Relaxed structures: I-42d ZnSnP2(110) on Fm-3m KCl(110)

2 cells of ZnSnP2(110) on 3 of KCl(110), with [1-10] along [1-1-2]; the film is strained by −4.0% and −4.2% in the plane and +3.1% along its normal. The learned potential PET-MAD placed the film on the substrate, for up to three pairs of terminations. DFT then relaxed up to 6 Å on each side of the interface, with the rest of the substrate held and the rest of the film rigid, and the same atoms of each slab alone.

The interface (27 Cl, 27 K, 48 P, 24 Sn and 24 Zn atoms), relaxed in r2SCAN+rVV10:
150
Lattice="4.4126 6.2403 0 -8.8252 6.2403 0 0 0 57.6" pbc="T T F"
Cl -4.405 3.118 7.051
Cl 0.008 3.118 7.051
K -4.417 6.239 7.105
K -0.004 6.239 7.105
K 4.409 6.239 7.105
Cl -4.405 9.358 7.051
K -2.202 3.123 9.181
Cl -6.62 6.243 9.189
Cl -2.208 6.243 9.189
Cl 2.205 6.243 9.189
K -6.614 9.363 9.181
K -2.202 9.363 9.181
K 0 0 11.423
Cl -4.413 3.12 11.423
Cl 0 3.12 11.423
K -4.413 6.24 11.423
K 0 6.24 11.423
Cl -4.413 9.361 11.423
K -2.206 3.12 13.629
K 2.206 3.12 13.629
Cl -6.619 6.24 13.629
Cl -2.206 6.24 13.629
Cl 2.206 6.24 13.629
K -2.206 9.361 13.629
K 0 0 15.835
Cl -4.413 3.12 15.835
Cl 0 3.12 15.835
K -4.413 6.24 15.835
K 0 6.24 15.835
Cl -4.413 9.361 15.835
K -2.206 3.12 18.042
K 2.206 3.12 18.042
Cl -6.619 6.24 18.042
Cl -2.206 6.24 18.042
Cl 2.206 6.24 18.042
K -2.206 9.361 18.042
Cl -0.033 3.135 20.176
K -0.025 6.246 20.233
Cl -4.366 9.362 20.202
K -8.782 6.238 20.292
K -4.429 6.256 20.262
Cl -0.034 9.365 20.295
K 2.195 3.125 22.313
K -2.2 3.122 22.392
Cl 2.204 6.304 22.392
Cl -2.291 6.242 22.528
K -2.231 9.392 22.537
Cl -6.534 6.233 22.562
Cl 0.012 3.035 24.335
Cl -4.542 9.611 24.371
K 0.05 5.974 24.454
K -0.038 0.102 24.776
K -4.41 6.636 24.845
Cl -0.605 8.832 25.604
P -6.431 5.637 27.367
P -1.788 2.552 27.47
P 0.346 5.549 27.515
P -4.097 8.79 27.5
Sn 0.314 7.965 27.813
Zn -1.693 4.776 28.127
Sn -6.307 7.92 28.134
Zn -3.977 11.008 28.159
Zn -5.5 5.058 29.551
P -3.223 5.608 29.649
Sn -1.002 1.845 29.733
Zn 1.123 5.058 29.667
P 3.388 5.612 29.717
Sn -3.171 8.08 29.733
P -0.875 8.993 29.773
P 1.288 2.751 29.961
P -6.397 5.786 31.665
P 0.177 5.826 31.697
Sn -2.136 4.967 31.817
Zn 0.074 8.144 31.775
Sn -4.308 11.211 31.84
P -2.111 2.506 31.889
Zn -6.488 8.086 31.858
P -4.279 8.747 31.887
P 1.199 2.543 33.763
P -1.008 8.783 33.763
Zn -1.006 1.872 33.856
Sn -5.433 4.999 33.857
Sn 1.185 4.999 33.857
P -3.115 5.81 33.949
P 3.504 5.81 33.949
Zn -3.212 8.112 33.856
P -2.011 2.688 35.816
P -4.217 8.928 35.816
Zn -2.11 4.99 35.907
Sn -6.536 8.118 35.91
Sn 0.082 8.118 35.91
Zn -4.316 11.23 35.907
P -6.525 5.663 36.002
P 0.094 5.663 36.002
P -3.214 5.663 37.867
P 3.405 5.663 37.867
Sn -1.021 1.879 37.961
Zn -5.418 4.992 37.961
Zn 1.2 4.992 37.961
Sn -3.227 8.119 37.961
P 1.298 2.689 38.053
P -0.908 8.93 38.053
P -6.423 5.808 39.92
P 0.195 5.808 39.92
Sn -2.124 4.998 40.014
Zn -6.522 8.11 40.012
Zn 0.096 8.11 40.012
Sn -4.33 11.239 40.014
P -2.113 2.542 40.106
P -4.319 8.783 40.106
P 1.199 2.543 41.972
P -1.008 8.783 41.972
Zn -1.006 1.872 42.065
Sn -5.433 4.999 42.066
Sn 1.185 4.999 42.066
Zn -3.212 8.112 42.065
P -3.115 5.81 42.158
P 3.504 5.81 42.158
P -2.011 2.688 44.024
P -4.217 8.928 44.024
Zn -2.11 4.99 44.116
Sn -6.536 8.118 44.118
Sn 0.082 8.118 44.118
Zn -4.316 11.23 44.116
P -6.525 5.663 44.211
P 0.094 5.663 44.211
Sn -1.018 1.866 46.15
Zn -5.404 4.979 46.141
Zn 1.214 4.98 46.141
P -3.195 5.647 46.075
P 3.423 5.647 46.075
Sn -3.224 8.106 46.15
P 1.311 2.667 46.298
P -0.895 8.907 46.298
P -6.396 5.853 48.09
P 0.223 5.853 48.09
Sn -2.081 4.995 48.236
Sn -4.288 11.236 48.236
P -2.131 2.529 48.275
P -4.337 8.77 48.275
Zn -6.589 8.158 48.394
Zn 0.03 8.158 48.394
Zn -0.663 1.695 49.841
Zn -2.87 7.935 49.841
Sn -5.152 4.71 49.903
Sn 1.467 4.71 49.903
P -2.976 5.691 50.483
P 3.643 5.691 50.483
P 1.372 2.418 50.566
P -0.835 8.658 50.566

The strained slab of I-42d ZnSnP2(110) alone (48 P, 24 Sn and 24 Zn atoms), relaxed in r2SCAN+rVV10:
96
Lattice="4.4126 6.2403 0 -8.8252 6.2403 0 0 0 38.4" pbc="T T F"
P -6.359 5.507 7.608
P 0.26 5.508 7.607
P -1.863 2.572 7.687
P -4.069 8.811 7.687
Sn -6.238 7.803 8.275
Sn 0.381 7.804 8.274
Zn -1.769 4.795 8.358
Zn -3.976 11.035 8.358
Zn -5.5 5.051 9.804
Zn 1.119 5.051 9.803
Sn -0.97 1.867 9.933
P -3.241 5.637 9.907
P 3.377 5.637 9.907
Sn -3.176 8.107 9.932
P 1.338 2.741 10.071
P -0.868 8.981 10.071
P -6.418 5.797 11.888
P 0.201 5.797 11.888
Sn -2.124 4.979 12.038
Zn -6.508 8.107 12.039
Zn 0.111 8.107 12.039
Sn -4.33 11.22 12.038
P -2.088 2.517 12.092
P -4.294 8.757 12.092
P 1.195 2.543 13.973
P -1.011 8.783 13.973
Zn -1.009 1.872 14.066
Sn -5.436 4.999 14.067
Sn 1.182 4.999 14.067
Zn -3.215 8.112 14.066
P -3.118 5.81 14.159
P 3.501 5.81 14.159
P -2.014 2.688 16.026
P -4.22 8.928 16.026
Zn -2.113 4.99 16.117
Sn -6.54 8.118 16.12
Sn 0.079 8.118 16.12
Zn -4.319 11.23 16.117
P -6.529 5.663 16.212
P 0.09 5.663 16.212
P -3.217 5.663 18.077
P 3.402 5.663 18.077
Sn -1.024 1.879 18.171
Zn -5.421 4.992 18.171
Zn 1.197 4.992 18.171
Sn -3.23 8.119 18.171
P 1.295 2.69 18.264
P -0.912 8.93 18.264
P -6.427 5.808 20.13
P 0.192 5.808 20.13
Sn -2.127 4.998 20.224
Zn -6.526 8.11 20.222
Zn 0.093 8.11 20.222
Sn -4.333 11.239 20.224
P -2.116 2.543 20.316
P -4.322 8.783 20.316
P 1.195 2.543 22.182
P -1.011 8.783 22.182
Zn -1.009 1.872 22.275
Sn -5.436 4.999 22.276
Sn 1.182 4.999 22.276
Zn -3.215 8.112 22.275
P -3.118 5.81 22.368
P 3.501 5.81 22.368
P -2.014 2.688 24.234
P -4.22 8.928 24.234
Zn -2.113 4.99 24.326
Sn -6.54 8.118 24.328
Sn 0.079 8.118 24.328
Zn -4.319 11.23 24.326
P -6.529 5.663 24.421
P 0.09 5.663 24.421
P -3.199 5.647 26.285
P 3.42 5.647 26.285
Sn -1.021 1.866 26.36
Zn -5.408 4.98 26.351
Zn 1.211 4.98 26.351
Sn -3.228 8.106 26.36
P 1.308 2.667 26.508
P -0.899 8.907 26.508
P -6.399 5.853 28.3
P 0.22 5.853 28.3
Sn -2.084 4.995 28.446
Sn -4.291 11.236 28.446
P -2.134 2.529 28.485
P -4.341 8.77 28.485
Zn -6.592 8.158 28.605
Zn 0.027 8.158 28.605
Zn -0.667 1.695 30.051
Sn -5.155 4.71 30.113
Sn 1.464 4.71 30.113
Zn -2.873 7.935 30.051
P -2.979 5.692 30.693
P 3.64 5.692 30.693
P 1.368 2.418 30.776
P -0.838 8.658 30.776
